Relaxed point defects in Sc7Ta2N7 (I4/mmm)

Each is one defect in a periodic cell, named by the atoms that it adds and removes. Nearby atoms may have rearranged, and its site needn't be the most stable one. Unless it was free, the lattice is the bulk crystal's, which may come from another functional.

O in place of one N atom (N62OSc63Ta18), relaxed in r2SCAN:
144
Lattice="9.6582 0 0 0 9.6582 0 -14.4873 -14.4873 19.1899" pbc="T T T"
Sc 3.22 0 0
Sc 6.44 0 0
N 1.602 1.602 0.013
N 4.83 1.61 0.003
N 8.058 1.6 0.013
Sc 0.001 3.219 0
N 1.611 4.829 0.003
N 4.831 4.83 0.004
N 8.049 4.829 0.003
Sc 0.001 6.439 0
N 4.829 8.048 0.003
N 1.601 8.057 0.013
N 8.06 8.059 0.013
Sc -1.641 -1.642 2.22
Sc 1.643 -1.643 2.22
Sc 4.83 -1.61 2.219
O 0.003 0.002 2.237
N 3.206 -0.001 2.238
N 6.453 0 2.238
Sc -1.642 1.642 2.22
Sc 1.645 1.644 2.22
Sc 4.829 1.61 2.219
N 0 3.205 2.238
N 3.214 3.213 2.235
N 6.447 3.211 2.237
Sc -1.61 4.829 2.219
Sc 1.611 4.828 2.219
Sc 4.831 4.83 2.222
N 3.212 6.446 2.237
N 6.448 6.448 2.235
N 0.001 6.452 2.238
Sc -3.214 -3.214 4.439
Sc -0.002 -3.222 4.433
Sc 3.218 -3.224 4.44
Sc -3.221 -0.002 4.433
Sc 3.217 -0.005 4.433
Sc -3.224 3.217 4.44
Sc -0.003 3.216 4.433
Sc 3.23 3.229 4.44
N -1.596 -1.597 4.464
N 1.6 -1.604 4.468
N 4.827 -1.612 4.479
Sc 0.009 0.008 4.471
N -1.603 1.6 4.468
N 1.607 1.607 4.463
N 4.828 1.607 4.479
N -1.612 4.827 4.479
N 1.608 4.827 4.479
N 4.835 4.834 4.472
Sc -4.802 -4.803 6.623
Sc -1.624 -4.844 6.628
Sc 1.597 -4.842 6.63
Sc -4.842 -1.624 6.63
Sc -1.583 -1.584 6.623
Sc 1.596 -1.624 6.634
Sc -4.842 1.595 6.629
Sc -1.622 1.596 6.635
Sc 1.635 1.634 6.622
N -3.211 -3.212 6.724
N 0.003 -3.225 6.736
N 3.213 -3.216 6.735
N -3.224 0.002 6.737
N 0.01 0.009 6.704
N 3.225 -0.007 6.735
N -3.215 3.212 6.733
N -0.006 3.224 6.736
N 3.226 3.226 6.724
Ta -3.318 -6.512 8.83
Ta -0.069 -6.532 8.828
Ta -6.249 -6.253 8.802
Ta -6.506 -3.313 8.831
Ta -0.1 -3.295 8.829
Ta -3.031 -3.032 8.804
Ta -6.539 -0.071 8.826
Ta -3.287 -0.096 8.83
Ta 0.19 0.187 8.803
Ta -1.709 -4.902 10.36
Ta 1.543 -4.922 10.358
Ta -4.641 -4.643 10.385
Ta -4.899 -1.701 10.358
Ta 1.511 -1.682 10.357
Ta -1.419 -1.424 10.384
Ta -4.925 1.536 10.359
Ta -1.677 1.517 10.356
Ta 1.795 1.796 10.384
N -1.615 -8.046 12.449
N -8.054 -4.827 12.45
N -4.826 -8.055 12.45
N -8.041 -8.042 12.46
N -4.822 -4.822 12.464
N -1.606 -4.836 12.452
N -8.045 -1.616 12.451
N -4.835 -1.607 12.45
N -1.602 -1.602 12.461
Sc -3.234 -6.453 12.563
Sc -0.014 -6.452 12.563
Sc -6.411 -6.412 12.575
Sc -6.451 -3.233 12.561
Sc -3.193 -3.193 12.574
Sc -0.014 -3.234 12.563
Sc -6.453 -0.015 12.564
Sc -3.232 -0.014 12.562
Sc 0.027 0.026 12.574
N -9.653 -9.653 14.715
N -6.44 -9.661 14.71
N -3.221 -9.66 14.709
N -9.66 -6.441 14.71
N -6.433 -6.433 14.716
N -3.221 -6.441 14.713
N -9.659 -3.222 14.71
N -6.44 -3.222 14.712
N -3.215 -3.215 14.716
Sc -4.83 -8.054 14.763
Sc -1.613 -8.051 14.762
Sc -8.041 -8.041 14.762
Sc -8.052 -4.831 14.763
Sc -4.821 -4.821 14.761
Sc -1.611 -4.834 14.763
Sc -8.05 -1.615 14.762
Sc -4.833 -1.611 14.763
Sc -1.602 -1.602 14.762
N -11.267 -11.268 16.957
N -8.047 -11.27 16.956
N -4.829 -11.269 16.955
Sc -9.656 -9.657 16.97
Sc -6.437 -9.658 16.975
Sc -3.22 -9.659 16.975
N -11.269 -8.047 16.956
N -8.045 -8.046 16.957
N -4.829 -8.048 16.954
Sc -9.658 -6.438 16.975
Sc -6.44 -6.441 16.971
Sc -3.216 -6.442 16.971
N -11.268 -4.83 16.955
N -8.047 -4.829 16.954
N -4.827 -4.828 16.968
Sc -9.658 -3.221 16.975
Sc -6.441 -3.217 16.97
Sc -3.214 -3.215 16.97
Sc -11.263 -11.264 19.185
Sc -8.052 -11.264 19.185
Sc -11.264 -8.052 19.185
Sc -8.051 -8.051 19.185
Sc -4.827 -4.828 19.154
